Relaxed structures: Na2SrSe2

Biaxial strain was applied to Na2SrSe2 in the (11-20) plane. Positive strain is tensile. Indices refer to the conventional cell of the ordered crystal (P-3m1). The atoms and the rest of the lattice relaxed, so that the only stress is the imposed one.

Na2SrSe2 (P-3m1), relaxed in HSE06 (VASP):
{"group": "P-3m1", "cell": {"a": 4.616, "c": 7.528}, "sites": [["Na", "2d", "1/3", "2/3", 0.3715], ["Se", "2d", "1/3", "2/3", 0.7684], ["Sr", "1a", 0, 0, 0]]}

Na2SrSe2 (P-3m1), relaxed in PBEsol (Quantum ESPRESSO):
{"group": "P-3m1", "cell": {"a": 4.579, "c": 7.447}, "sites": [["Na", "2d", "1/3", "2/3", 0.3713], ["Se", "2d", "1/3", "2/3", 0.7712], ["Sr", "1a", 0, 0, 0]]}

Na2SrSe2 (P-3m1), relaxed in PBEsol+D3(BJ) (VASP):
{"group": "P-3m1", "cell": {"a": 4.519, "c": 7.321}, "sites": [["Na", "2d", "1/3", "2/3", 0.3728], ["Se", "2d", "1/3", "2/3", 0.7702], ["Sr", "1a", 0, 0, 0]]}

Na2SrSe2 (P-3m1), -2% biaxial strain in the (11-20) plane, relaxed in HSE06 (VASP):
{"group": "C2/m", "cell": {"a": 7.835, "b": 4.683, "c": 7.377, "beta": 90.0}, "sites": [["Na", "4i", 0.1705, 0.5, 0.6286], ["Se", "4i", 0.1663, 0.5, 0.2316], ["Sr", "2a", 0, 0, 0]]}

Na2SrSe2 (P-3m1), -2% biaxial strain in the (11-20) plane, relaxed in PBEsol (Quantum ESPRESSO):
{"group": "C2/m", "cell": {"a": 7.773, "b": 4.648, "c": 7.298, "beta": 90.0}, "sites": [["Na", "4i", 0.1711, 0.5, 0.6289], ["Se", "4i", 0.1659, 0.5, 0.2288], ["Sr", "2a", 0, 0, 0]]}

Na2SrSe2 (P-3m1), -2% biaxial strain in the (11-20) plane, relaxed in r2SCAN (VASP):
{"group": "C2/m", "cell": {"a": 7.827, "b": 4.678, "c": 7.369, "beta": 90.0}, "sites": [["Na", "4i", 0.1715, 0.5, 0.6287], ["Se", "4i", 0.1658, 0.5, 0.2329], ["Sr", "2a", 0, 0, 0]]}

Na2SrSe2 (P-3m1), -2% biaxial strain in the (11-20) plane, relaxed in PBEsol+D3(BJ) (VASP):
{"group": "C2/m", "cell": {"a": 7.669, "b": 4.591, "c": 7.178, "beta": 90.0}, "sites": [["Na", "4i", 0.1718, 0.5, 0.6281], ["Se", "4i", 0.1654, 0.5, 0.2296], ["Sr", "2a", 0, 0, 0]]}

Na2SrSe2 (P-3m1), -1% biaxial strain in the (11-20) plane, relaxed in HSE06 (VASP):
{"group": "C2/m", "cell": {"a": 7.915, "b": 4.648, "c": 7.452, "beta": 90.0}, "sites": [["Na", "4i", 0.1683, 0.5, 0.6285], ["Se", "4i", 0.1666, 0.5, 0.2316], ["Sr", "2a", 0, 0, 0]]}

Na2SrSe2 (P-3m1), -1% biaxial strain in the (11-20) plane, relaxed in PBEsol (Quantum ESPRESSO):
{"group": "C2/m", "cell": {"a": 7.852, "b": 4.613, "c": 7.372, "beta": 90.0}, "sites": [["Na", "4i", 0.1688, 0.5, 0.6286], ["Se", "4i", 0.1663, 0.5, 0.2288], ["Sr", "2a", 0, 0, 0]]}

Na2SrSe2 (P-3m1), -1% biaxial strain in the (11-20) plane, relaxed in r2SCAN (VASP):
{"group": "C2/m", "cell": {"a": 7.907, "b": 4.645, "c": 7.444, "beta": 90.0}, "sites": [["Na", "4i", 0.1688, 0.5, 0.6282], ["Se", "4i", 0.1664, 0.5, 0.2329], ["Sr", "2a", 0, 0, 0]]}

Na2SrSe2 (P-3m1), -1% biaxial strain in the (11-20) plane, relaxed in PBEsol+D3(BJ) (VASP):
{"group": "C2/m", "cell": {"a": 7.748, "b": 4.554, "c": 7.251, "beta": 90.0}, "sites": [["Na", "4i", 0.169, 0.5, 0.6275], ["Se", "4i", 0.1662, 0.5, 0.2298], ["Sr", "2a", 0, 0, 0]]}

Na2SrSe2 (P-3m1), +1% biaxial strain in the (11-20) plane, relaxed in HSE06 (VASP):
{"group": "C2/m", "cell": {"a": 8.075, "b": 4.584, "c": 7.603, "beta": 90.0}, "sites": [["Na", "4i", 0.1651, 0.5, 0.6285], ["Se", "4i", 0.1665, 0.5, 0.2315], ["Sr", "2a", 0, 0, 0]]}

Na2SrSe2 (P-3m1), +1% biaxial strain in the (11-20) plane, relaxed in PBEsol (Quantum ESPRESSO):
{"group": "C2/m", "cell": {"a": 8.01, "b": 4.545, "c": 7.521, "beta": 90.0}, "sites": [["Na", "4i", 0.1643, 0.5, 0.6288], ["Se", "4i", 0.167, 0.5, 0.2288], ["Sr", "2a", 0, 0, 0]]}

Na2SrSe2 (P-3m1), +1% biaxial strain in the (11-20) plane, relaxed in r2SCAN (VASP):
{"group": "C2/m", "cell": {"a": 8.067, "b": 4.576, "c": 7.594, "beta": 90.0}, "sites": [["Na", "4i", 0.1646, 0.5, 0.6279], ["Se", "4i", 0.1668, 0.5, 0.2328], ["Sr", "2a", 0, 0, 0]]}

Na2SrSe2 (P-3m1), +1% biaxial strain in the (11-20) plane, relaxed in PBEsol+D3(BJ) (VASP):
{"group": "C2/m", "cell": {"a": 7.904, "b": 4.485, "c": 7.398, "beta": 90.0}, "sites": [["Na", "4i", 0.1646, 0.5, 0.627], ["Se", "4i", 0.167, 0.5, 0.2299], ["Sr", "2a", 0, 0, 0]]}

Na2SrSe2 (P-3m1), +2% biaxial strain in the (11-20) plane, relaxed in HSE06 (VASP):
{"group": "C2/m", "cell": {"a": 8.155, "b": 4.553, "c": 7.678, "beta": 90.0}, "sites": [["Na", "4i", 0.1637, 0.5, 0.6289], ["Se", "4i", 0.1663, 0.5, 0.2314], ["Sr", "2a", 0, 0, 0]]}

Na2SrSe2 (P-3m1), +2% biaxial strain in the (11-20) plane, relaxed in PBEsol (Quantum ESPRESSO):
{"group": "C2/m", "cell": {"a": 8.09, "b": 4.512, "c": 7.596, "beta": 90.0}, "sites": [["Na", "4i", 0.1623, 0.5, 0.629], ["Se", "4i", 0.167, 0.5, 0.2287], ["Sr", "2a", 0, 0, 0]]}

Na2SrSe2 (P-3m1), +2% biaxial strain in the (11-20) plane, relaxed in r2SCAN (VASP):
{"group": "C2/m", "cell": {"a": 8.147, "b": 4.545, "c": 7.67, "beta": 90.0}, "sites": [["Na", "4i", 0.1627, 0.5, 0.6275], ["Se", "4i", 0.1668, 0.5, 0.2328], ["Sr", "2a", 0, 0, 0]]}

Na2SrSe2 (P-3m1), +2% biaxial strain in the (11-20) plane, relaxed in PBEsol+D3(BJ) (VASP):
{"group": "C2/m", "cell": {"a": 7.983, "b": 4.451, "c": 7.471, "beta": 90.0}, "sites": [["Na", "4i", 0.1626, 0.5, 0.6267], ["Se", "4i", 0.1671, 0.5, 0.2301], ["Sr", "2a", 0, 0, 0]]}

Na2SrSe2 (P-3m1), +2% biaxial strain in the (11-20) plane, other dimensions held, relaxed in HSE06 (VASP):
{"group": "C2/m", "cell": {"a": 8.155, "b": 4.616, "c": 7.678, "beta": 90.0}, "sites": [["Na", "4i", 0.165, 0.5, 0.6297], ["Se", "4i", 0.1664, 0.5, 0.2311], ["Sr", "2a", 0, 0, 0]]}

Na2SrSe2 (P-3m1), +2% biaxial strain in the (11-20) plane, other dimensions held, relaxed in PBEsol (Quantum ESPRESSO):
{"group": "C2/m", "cell": {"a": 8.09, "b": 4.579, "c": 7.596, "beta": 90.0}, "sites": [["Na", "4i", 0.1653, 0.5, 0.6299], ["Se", "4i", 0.1664, 0.5, 0.2283], ["Sr", "2a", 0, 0, 0]]}

Na2SrSe2 (P-3m1), +2% biaxial strain in the (11-20) plane, other dimensions held, relaxed in r2SCAN (VASP):
{"group": "C2/m", "cell": {"a": 8.147, "b": 4.611, "c": 7.67, "beta": 90.0}, "sites": [["Na", "4i", 0.1653, 0.5, 0.6279], ["Se", "4i", 0.1663, 0.5, 0.2325], ["Sr", "2a", 0, 0, 0]]}

Na2SrSe2 (P-3m1), +2% biaxial strain in the (11-20) plane, other dimensions held, relaxed in PBEsol+D3(BJ) (VASP):
{"group": "C2/m", "cell": {"a": 7.983, "b": 4.518, "c": 7.471, "beta": 90.0}, "sites": [["Na", "4i", 0.1644, 0.5, 0.6279], ["Se", "4i", 0.1669, 0.5, 0.2296], ["Sr", "2a", 0, 0, 0]]}
